Relaxed surfaces of Mg5Ag2Sb4 (P-42m)

Miller indices refer to the conventional cell with roughly a = 6.7 Å, c = 6.6 Å. A slab's termination, or an adsorbate's site, needn't be the most stable one. Unless it was free, the lattice is the bulk crystal's, which may come from another functional.

A (111) slab (6 Ag, 15 Mg and 12 Sb atoms), relaxed in r2SCAN with the first 11 atoms held:
33
Lattice="9.3812 0 0 4.633 8.1573 0 0 0 23.9936" pbc="T T F"
Mg 0.058 0.034 11.037
Mg 4.748 0.034 11.037
Mg 2.374 4.112 11.037
Mg 7.065 4.112 11.037
Sb 2.429 1.414 11.976
Sb 7.067 1.384 12.018
Sb 4.694 5.462 12.018
Sb 9.435 5.492 11.975
Ag 9.439 2.764 12.956
Ag 7.065 6.842 12.956
Mg 11.755 6.842 12.956
Mg 4.466 2.599 7.064
Sb 6.794 3.955 7.394
Mg 9.184 2.773 7.928
Mg 6.947 6.617 7.928
Sb 4.63 -0.001 8.012
Sb 2.286 4.026 8.012
Sb 0.053 0.031 8.098
Mg 11.681 6.799 8.304
Mg 2.377 1.384 9.212
Ag 6.431 1.923 9.366
Ag 4.848 4.642 9.366
Mg 7.028 1.531 14.898
Mg 4.802 5.355 14.898
Mg 9.442 5.496 14.888
Mg 2.432 1.416 14.988
Sb 11.915 6.935 15.744
Ag 4.815 0.054 15.948
Sb 9.425 2.724 15.857
Ag 2.425 4.16 15.948
Sb 7.023 6.851 15.857
Sb 4.809 2.799 16.358
Mg 7.207 4.195 16.666

A (110) slab (6 Ag, 15 Mg and 12 Sb atoms), relaxed in r2SCAN with the first 11 atoms held:
33
Lattice="6.5927 0 0 0 9.4386 0 0 0 26.199" pbc="T T F"
Mg 0 0 11.919
Mg 3.296 0 11.919
Sb 4.981 2.36 11.919
Mg 3.296 4.719 11.919
Sb 4.981 7.078 11.919
Sb 1.612 0 14.28
Mg 0 2.36 14.279
Ag 3.296 2.36 14.279
Sb 1.612 4.719 14.278
Mg 0 7.079 14.279
Ag 3.296 7.079 14.279
Sb 4.92 2.443 7.006
Sb 4.92 6.996 7.006
Mg 6.465 4.719 7.349
Mg 3.409 4.719 7.631
Mg 3.893 0 7.799
Mg 6.481 2.307 9.435
Mg 6.481 7.132 9.435
Sb 1.602 0 9.541
Ag 3.369 2.401 9.501
Ag 3.369 7.038 9.501
Sb 1.473 4.719 9.647
Sb 4.964 2.319 16.623
Sb 4.964 7.12 16.623
Mg 3.224 4.719 16.703
Mg 6.54 4.719 16.702
Mg 3.123 0 16.805
Ag 2.971 2.436 18.535
Ag 2.971 7.003 18.535
Mg 0.267 2.004 18.632
Mg 0.267 7.434 18.632
Sb 1.429 4.719 19.111
Sb 1.993 0 19.561

A (221) slab (10 Ag, 25 Mg and 20 Sb atoms), relaxed in r2SCAN with the first 19 atoms held:
55
Lattice="9.4386 0 0 4.7193 14.0045 0 0 0 25.5082" pbc="T T F"
Sb 4.719 6.929 11.076
Sb 9.439 6.929 11.075
Mg 4.719 1.513 11.643
Mg 9.439 1.513 11.643
Ag 7.079 8.515 11.643
Ag 11.798 8.515 11.643
Sb 2.36 3.099 12.211
Sb 7.078 3.099 12.211
Mg 9.439 4.617 12.754
Mg 7.079 11.619 12.754
Mg 11.798 11.619 12.754
Sb 4.719 13.136 13.298
Sb 9.439 13.136 13.296
Ag 2.36 0.718 13.865
Ag 7.079 0.718 13.865
Mg 4.719 7.72 13.865
Mg 9.439 7.72 13.865
Sb 7.078 9.306 14.433
Sb 11.799 9.306 14.433
Mg 4.719 3.193 7.357
Sb 2.422 4.824 7.51
Sb 7.017 4.824 7.51
Mg 9.439 3.578 8.085
Mg 4.719 6.07 8.411
Sb 4.719 0.825 8.709
Sb 9.439 0.768 8.746
Mg 7.158 13.429 8.776
Mg 11.719 13.429 8.776
Ag 2.535 2.661 9.438
Ag 6.904 2.661 9.438
Mg 4.719 9.362 9.766
Sb 7.006 10.879 9.831
Sb 11.871 10.879 9.831
Mg 9.439 9.61 10.187
Mg 2.338 5.379 10.4
Mg 7.1 5.379 10.4
Mg 4.719 12.485 10.605
Mg 2.476 3.861 14.944
Mg 6.962 3.861 14.944
Mg 9.439 10.837 15.057
Ag 2.329 6.674 15.301
Ag 7.109 6.674 15.301
Sb 9.439 5.244 15.528
Sb 4.719 5.525 15.96
Mg 9.439 13.965 16.081
Mg 4.719 13.956 16.273
Sb 2.329 1.628 16.643
Sb 7.11 1.628 16.643
Mg 6.738 10.496 16.966
Mg 12.14 10.496 16.966
Mg 4.719 2.951 17.066
Ag 7.156 13.095 17.673
Ag 11.721 13.095 17.673
Sb 9.439 11.409 17.79
Sb 4.719 11.81 18.365

A (101) slab (12 Ag, 30 Mg and 24 Sb atoms), relaxed in r2SCAN with the first 34 atoms held:
66
Lattice="9.3812 0 0 0 13.3482 0 0 0 28.5236" pbc="T T F"
Mg 2.259 0 11.917
Mg 6.95 0 11.917
Mg 2.259 3.337 11.917
Ag 6.95 3.337 11.917
Sb 4.579 5.006 11.89
Sb 9.32 5.006 11.943
Mg 2.259 6.674 11.917
Mg 6.95 6.674 11.917
Mg 2.259 10.011 11.917
Ag 6.95 10.011 11.917
Sb 4.579 11.68 11.89
Sb 9.32 11.68 11.943
Sb 2.204 1.668 14.236
Sb 2.204 8.342 14.236
Ag 4.575 0 14.262
Sb 6.947 1.668 14.287
Mg 4.575 3.337 14.262
Mg 9.266 3.337 14.262
Ag 4.575 6.674 14.262
Sb 6.947 8.342 14.287
Mg 4.575 10.011 14.262
Mg 9.266 10.011 14.262
Mg 2.201 0 16.607
Mg 6.892 0 16.607
Ag 2.201 3.337 16.607
Mg 6.892 3.337 16.607
Sb 4.572 5.006 16.633
Sb 9.212 5.006 16.58
Mg 2.201 6.674 16.607
Mg 6.892 6.674 16.607
Ag 2.201 10.011 16.607
Mg 6.892 10.011 16.607
Sb 4.572 11.68 16.633
Sb 9.212 11.68 16.58
Sb 4.654 11.367 6.869
Sb 9.263 11.667 6.99
Mg 7.031 9.91 7.335
Ag 2.172 10.183 7.726
Mg 2.444 12.88 7.828
Mg 6.759 12.943 7.769
Sb 2.242 1.744 9.515
Sb 7.017 1.702 9.484
Sb 6.876 8.24 9.522
Mg 4.65 10.059 9.511
Ag 9.228 13.065 9.47
Sb 2.407 8.254 9.616
Mg 9.29 9.998 9.574
Mg 9.264 3.186 9.783
Mg 4.681 3.008 9.891
Ag 9.323 7.197 10.18
Ag 9.209 0.522 18.344
Mg 4.47 9.682 18.633
Mg 9.268 9.86 18.741
Sb 6.744 1.58 18.908
Sb 2.275 1.566 19.001
Mg 9.242 3.324 18.95
Mg 4.501 3.384 19.013
Sb 2.134 8.376 19.04
Sb 6.909 8.418 19.008
Ag 9.304 6.39 19.054
Mg 6.707 6.206 20.695
Ag 6.979 3.509 20.798
Mg 2.392 6.269 20.755
Mg 2.119 3.235 21.188
Sb 9.269 4.993 21.534
Sb 4.496 4.693 21.654

A (110) slab (12 Ag, 30 Mg and 24 Sb atoms), relaxed in r2SCAN with the first 34 atoms held:
66
Lattice="9.4386 0 0 0 13.1853 0 0 0 28.5594" pbc="T T F"
Mg 2.36 0 11.92
Mg 7.079 0 11.92
Ag 2.36 3.296 11.92
Ag 7.079 3.296 11.92
Sb 0 4.981 11.921
Sb 4.719 4.981 11.919
Mg 2.36 6.593 11.92
Mg 7.079 6.593 11.92
Ag 2.36 9.889 11.92
Ag 7.079 9.889 11.92
Sb 0 11.574 11.921
Sb 4.719 11.574 11.919
Mg 4.719 0 14.28
Sb 2.359 1.612 14.28
Sb 7.08 1.612 14.28
Mg 0 3.296 14.28
Mg 4.719 3.296 14.28
Mg 4.719 6.593 14.28
Sb 2.359 8.204 14.28
Sb 7.08 8.204 14.28
Mg 0 9.889 14.28
Mg 4.719 9.889 14.28
Mg 2.36 0 16.639
Mg 7.079 0 16.639
Ag 2.36 3.296 16.639
Ag 7.079 3.296 16.639
Sb 0 4.981 16.639
Sb 4.719 4.981 16.64
Mg 2.36 6.593 16.639
Mg 7.079 6.593 16.639
Ag 2.36 9.889 16.639
Ag 7.079 9.889 16.639
Sb 0 11.574 16.639
Sb 4.719 11.574 16.64
Sb 4.719 11.123 6.704
Sb 0 11.662 7.098
Mg 2.692 12.805 7.603
Mg 6.746 12.805 7.603
Ag 2.278 10.126 7.766
Ag 7.161 10.126 7.766
Mg 4.719 9.884 9.426
Sb 2.309 1.67 9.455
Sb 7.13 1.67 9.455
Mg 0 13.086 9.51
Sb 2.417 8.074 9.562
Sb 7.021 8.074 9.562
Mg 0 9.867 9.59
Mg 0 6.803 9.707
Mg 0 3.125 9.858
Mg 4.719 2.789 10.172
Mg 4.719 9.382 18.387
Mg 0 9.718 18.701
Mg 0 0.21 18.852
Sb 2.417 1.482 18.997
Sb 7.021 1.482 18.997
Mg 0 3.274 18.969
Mg 0 6.494 19.049
Mg 4.719 3.291 19.133
Sb 2.309 8.263 19.105
Sb 7.13 8.263 19.105
Ag 2.278 3.533 20.793
Ag 7.161 3.533 20.793
Mg 2.692 6.212 20.957
Mg 6.746 6.212 20.957
Sb 0 5.069 21.461
Sb 4.719 4.53 21.855
